Relaxed structures: Fm-3m NaF(100) on Pnnm RuSb2(101)

9 cells of NaF(100) on 2 of RuSb2(101), with [01-1] along [1-1-1]; the film is strained by −0.8% and −1.8% in the plane and +0.7% along its normal. The learned potential PET-MAD placed the film on the substrate, for up to three pairs of terminations. DFT then relaxed up to 6 Å on each side of the interface, with the rest of the substrate held and the rest of the film rigid, and the same atoms of each slab alone.

The interface (72 F, 72 Na, 32 Ru and 64 Sb atoms), relaxed in r2SCAN+rVV10:
240
Lattice="6.6964 6.7652 0 -6.6964 6.7652 0 0 0 53.76" pbc="T T F"
Sb 2.377 2.922 7.113
Sb -5.718 6.298 7.12
Sb 0.979 6.298 7.12
Sb 2.377 9.687 7.113
Ru 0.081 3.941 7.671
Ru -3.424 7.328 7.675
Ru 3.272 7.328 7.675
Ru 0.081 10.707 7.671
Sb -0.964 1.546 7.89
Sb -2.373 4.936 7.884
Sb 4.323 4.936 7.884
Sb -0.964 8.311 7.89
Sb 0.96 4.754 9.91
Sb -4.303 8.145 9.912
Sb 2.394 8.145 9.912
Sb 0.96 11.519 9.91
Ru -0.013 2.309 10.405
Ru -3.334 5.695 10.405
Ru 3.362 5.695 10.405
Ru -0.013 9.074 10.405
Sb -2.395 3.307 10.864
Sb -0.946 6.682 10.864
Sb 5.75 6.682 10.864
Sb -2.395 10.072 10.864
Sb 0.948 3.236 12.681
Sb -4.296 6.618 12.681
Sb 2.4 6.618 12.681
Sb 0.948 10.001 12.681
Ru 0 0.809 13.194
Ru -3.348 4.191 13.194
Ru 3.348 4.191 13.194
Ru 0 7.574 13.194
Sb -0.948 5.147 13.708
Sb -2.4 8.53 13.708
Sb 4.296 8.53 13.708
Sb -0.948 11.912 13.708
Sb 0.948 1.721 15.501
Sb -4.296 5.103 15.501
Sb 2.4 5.103 15.501
Sb 0.948 8.486 15.501
Ru 0 6.059 16.014
Ru -3.348 9.442 16.014
Ru 3.348 9.442 16.014
Ru 0 12.824 16.014
Sb -0.948 3.632 16.528
Sb -2.4 7.015 16.528
Sb 4.296 7.015 16.528
Sb -0.948 10.398 16.528
Sb 2.4 3.589 18.321
Sb -5.748 6.971 18.321
Sb 0.948 6.971 18.321
Sb 2.4 10.354 18.321
Ru 0 4.544 18.834
Ru -3.348 7.927 18.834
Ru 3.348 7.927 18.834
Ru 0 11.31 18.834
Sb -0.948 2.118 19.348
Sb -2.4 5.5 19.348
Sb 4.296 5.5 19.348
Sb -0.948 8.883 19.348
Sb 0.948 5.456 21.141
Sb -4.296 8.839 21.141
Sb 2.4 8.839 21.141
Sb 0.948 12.222 21.141
Ru 0 3.03 21.655
Ru -3.348 6.412 21.655
Ru 3.348 6.412 21.655
Ru 0 9.795 21.655
Sb -2.4 3.985 22.168
Sb -0.948 7.368 22.168
Sb 5.748 7.368 22.168
Sb -2.4 10.751 22.168
Sb 0.962 3.913 23.971
Sb -4.308 7.287 23.98
Sb 2.384 7.294 23.977
Sb 0.97 10.672 23.985
Ru 0.02 1.524 24.458
Ru -3.361 4.91 24.468
Ru 3.334 4.912 24.465
Ru 0.019 8.294 24.471
Sb -2.381 2.456 24.923
Sb -0.966 5.848 24.931
Sb 5.739 5.837 24.934
Sb -2.382 9.226 24.931
Sb 0.992 2.273 26.893
Sb 2.36 5.665 26.92
Sb 0.99 9.043 26.949
Sb -4.336 5.646 26.952
Ru 3.427 10.051 27.146
Ru -0.074 6.678 27.157
Ru -3.288 10.049 27.154
Ru -0.062 13.423 27.159
Sb -0.983 4.298 27.668
Sb -2.367 7.692 27.714
Sb 4.341 7.662 27.672
Sb -0.987 11.039 27.738
F -0.554 10.566 30.204
Na 1.698 6.016 30.547
Na -5.004 8.271 30.537
Na 1.739 10.531 30.493
F 1.692 3.755 30.626
F -4.993 6.014 30.605
Na -2.756 5.972 30.643
F 3.939 6.029 30.628
F -2.74 8.241 30.573
Na -0.498 8.231 30.552
F 1.699 8.286 30.63
Na -2.816 10.533 30.555
Na -0.526 12.857 30.584
F -0.534 1.531 30.689
Na -0.519 3.749 30.749
F -2.754 3.761 30.703
F -0.527 6.001 30.691
Na 3.922 8.305 30.728
Na -0.518 1.499 32.942
Na 1.712 3.76 32.903
Na -4.991 6.017 32.886
F -2.761 6.018 32.931
Na -0.522 6.025 32.932
F 1.708 6.014 32.907
Na 3.93 6.012 32.904
F -4.984 8.269 32.893
Na -2.763 8.262 32.887
F -0.534 8.301 32.869
Na 1.699 8.267 32.9
F -2.737 10.517 32.858
Na -0.526 10.53 32.901
F 1.677 10.526 32.862
F -0.531 12.759 32.884
Na -2.774 3.765 32.95
F -0.528 3.76 32.979
F 3.936 8.268 32.965
F -0.525 1.496 35.222
F -2.768 3.76 35.225
Na -0.527 3.759 35.228
F 1.712 3.757 35.206
F -4.996 6.011 35.198
Na -2.763 6.016 35.214
F -0.528 6.022 35.218
Na 1.706 6.013 35.205
F 3.938 6.005 35.206
Na -4.989 8.267 35.201
F -2.758 8.272 35.199
Na -0.53 8.271 35.201
F 1.697 8.271 35.204
Na 3.934 8.265 35.224
Na -2.759 10.521 35.198
F -0.53 10.523 35.197
Na 1.699 10.524 35.199
Na -0.529 12.775 35.205
Na -0.531 1.502 37.509
Na -2.763 3.757 37.509
F -0.531 3.757 37.509
Na 1.702 3.757 37.509
Na -4.995 6.012 37.509
F -2.763 6.012 37.509
Na -0.531 6.012 37.509
F 1.702 6.012 37.509
Na 3.934 6.012 37.509
F -4.995 8.267 37.509
Na -2.763 8.267 37.509
F -0.531 8.267 37.509
Na 1.702 8.267 37.509
F 3.934 8.267 37.509
F -2.763 10.522 37.509
Na -0.531 10.522 37.509
F 1.701 10.522 37.509
F -0.531 12.777 37.509
F -0.531 1.502 39.797
F -2.763 3.757 39.797
Na -0.531 3.757 39.797
F 1.702 3.757 39.797
F -4.995 6.012 39.797
Na -2.763 6.012 39.797
F -0.531 6.012 39.797
Na 1.702 6.012 39.797
F 3.934 6.012 39.797
Na -4.995 8.267 39.797
F -2.763 8.267 39.797
Na -0.531 8.267 39.797
F 1.702 8.267 39.797
Na 3.934 8.267 39.797
Na -2.763 10.522 39.797
F -0.531 10.522 39.797
Na 1.701 10.522 39.797
Na -0.531 12.777 39.797
Na -0.531 1.502 42.086
Na -2.763 3.757 42.086
F -0.531 3.757 42.086
Na 1.702 3.757 42.086
Na -4.995 6.012 42.086
F -2.763 6.012 42.086
Na -0.531 6.012 42.086
F 1.702 6.012 42.086
Na 3.934 6.012 42.086
F -4.995 8.267 42.086
Na -2.763 8.267 42.086
F -0.531 8.267 42.086
Na 1.702 8.267 42.086
F 3.934 8.267 42.086
F -2.763 10.522 42.086
Na -0.531 10.522 42.086
F 1.701 10.522 42.086
F -0.531 12.777 42.086
F -0.524 1.506 44.383
F -2.756 3.761 44.383
Na -0.525 3.761 44.39
F 1.708 3.761 44.383
F -4.988 6.016 44.383
Na -2.757 6.016 44.39
F -0.524 6.016 44.383
Na 1.707 6.016 44.39
F 3.94 6.016 44.383
Na -4.989 8.271 44.39
F -2.756 8.271 44.383
Na -0.525 8.271 44.39
F 1.708 8.271 44.383
Na 3.939 8.271 44.39
Na -2.757 10.526 44.39
F -0.524 10.526 44.383
Na 1.707 10.526 44.39
Na -0.525 12.781 44.39
Na -0.531 1.501 46.673
Na -2.763 3.756 46.673
F -0.53 3.756 46.711
Na 1.701 3.756 46.673
Na -4.995 6.011 46.673
F -2.762 6.011 46.711
Na -0.531 6.011 46.673
F 1.702 6.011 46.711
Na 3.933 6.011 46.673
F -4.994 8.267 46.711
Na -2.763 8.266 46.673
F -0.53 8.267 46.711
Na 1.701 8.266 46.673
F 3.934 8.267 46.711
F -2.762 10.522 46.711
Na -0.531 10.521 46.673
F 1.702 10.522 46.711
F -0.53 12.777 46.711

The strained slab of Fm-3m NaF(100) alone (72 F and 72 Na atoms), relaxed in r2SCAN+rVV10:
144
Lattice="6.6964 6.7652 0 -6.6964 6.7652 0 0 0 30.24" pbc="T T F"
F -0.522 1.495 7.074
F -2.754 3.75 7.073
Na -0.522 3.75 7.09
F 1.71 3.75 7.072
F -4.986 6.005 7.07
Na -2.753 6.005 7.088
F -0.522 6.005 7.073
Na 1.71 6.005 7.086
F 3.943 6.005 7.072
Na -4.986 8.26 7.086
F -2.754 8.26 7.071
Na -0.523 8.261 7.09
F 1.71 8.26 7.071
Na 3.943 8.26 7.091
Na -2.753 10.515 7.089
F -0.521 10.515 7.073
Na 1.71 10.515 7.087
Na -0.522 12.769 7.089
Na -0.522 1.495 9.381
Na -2.754 3.75 9.38
F -0.522 3.751 9.384
Na 1.71 3.751 9.378
Na -4.987 6.005 9.377
F -2.754 6.006 9.383
Na -0.522 6.005 9.38
F 1.71 6.006 9.382
Na 3.942 6.005 9.379
F -4.986 8.261 9.383
Na -2.754 8.261 9.379
F -0.522 8.261 9.384
Na 1.71 8.261 9.378
F 3.942 8.26 9.384
F -2.754 10.515 9.383
Na -0.522 10.515 9.381
F 1.71 10.516 9.383
F -0.522 12.77 9.384
F -0.521 1.496 11.684
F -2.753 3.751 11.684
Na -0.521 3.751 11.685
F 1.711 3.751 11.683
F -4.985 6.006 11.683
Na -2.753 6.006 11.684
F -0.521 6.006 11.684
Na 1.711 6.006 11.682
F 3.943 6.006 11.683
Na -4.986 8.261 11.683
F -2.753 8.261 11.683
Na -0.521 8.261 11.684
F 1.711 8.261 11.683
Na 3.943 8.261 11.685
Na -2.754 10.516 11.684
F -0.521 10.516 11.684
Na 1.711 10.516 11.683
Na -0.521 12.771 11.684
Na -0.521 1.496 13.984
Na -2.753 3.751 13.984
F -0.521 3.751 13.984
Na 1.712 3.751 13.984
Na -4.985 6.006 13.984
F -2.753 6.006 13.984
Na -0.521 6.006 13.984
F 1.712 6.006 13.984
Na 3.944 6.006 13.984
F -4.985 8.261 13.984
Na -2.753 8.261 13.984
F -0.521 8.261 13.984
Na 1.712 8.261 13.984
F 3.944 8.261 13.984
F -2.753 10.517 13.984
Na -0.521 10.517 13.984
F 1.712 10.517 13.984
F -0.521 12.772 13.984
F -0.521 1.496 16.272
F -2.753 3.751 16.272
Na -0.521 3.751 16.272
F 1.712 3.751 16.272
F -4.985 6.006 16.272
Na -2.753 6.006 16.272
F -0.521 6.006 16.272
Na 1.712 6.006 16.272
F 3.944 6.006 16.272
Na -4.985 8.261 16.272
F -2.753 8.261 16.272
Na -0.521 8.261 16.272
F 1.712 8.261 16.272
Na 3.944 8.261 16.272
Na -2.753 10.517 16.272
F -0.521 10.517 16.272
Na 1.712 10.517 16.272
Na -0.521 12.772 16.272
Na -0.521 1.496 18.56
Na -2.753 3.751 18.56
F -0.521 3.751 18.56
Na 1.712 3.751 18.56
Na -4.985 6.006 18.56
F -2.753 6.006 18.56
Na -0.521 6.006 18.56
F 1.712 6.006 18.56
Na 3.944 6.006 18.56
F -4.985 8.261 18.56
Na -2.753 8.261 18.56
F -0.521 8.261 18.56
Na 1.712 8.261 18.56
F 3.944 8.261 18.56
F -2.753 10.517 18.56
Na -0.521 10.517 18.56
F 1.712 10.517 18.56
F -0.521 12.772 18.56
F -0.514 1.5 20.857
F -2.746 3.755 20.857
Na -0.515 3.755 20.865
F 1.718 3.755 20.857
F -4.978 6.01 20.857
Na -2.747 6.01 20.865
F -0.514 6.01 20.857
Na 1.717 6.01 20.865
F 3.95 6.01 20.857
Na -4.979 8.265 20.865
F -2.746 8.265 20.857
Na -0.515 8.265 20.865
F 1.718 8.265 20.857
Na 3.949 8.265 20.865
Na -2.747 10.52 20.865
F -0.514 10.52 20.857
Na 1.717 10.52 20.865
Na -0.515 12.775 20.865
Na -0.521 1.495 23.148
Na -2.753 3.75 23.148
Na 1.712 3.75 23.148
Na -4.985 6.005 23.148
Na -0.521 6.005 23.148
Na 3.944 6.005 23.148
Na -2.753 8.26 23.148
Na 1.712 8.26 23.148
Na -0.521 10.515 23.148
F -0.52 3.751 23.186
F -2.752 6.006 23.186
F 1.712 6.006 23.186
F -4.984 8.261 23.186
F -0.52 8.261 23.186
F 3.944 8.261 23.186
F -2.752 10.516 23.186
F 1.712 10.516 23.186
F -0.52 12.771 23.186
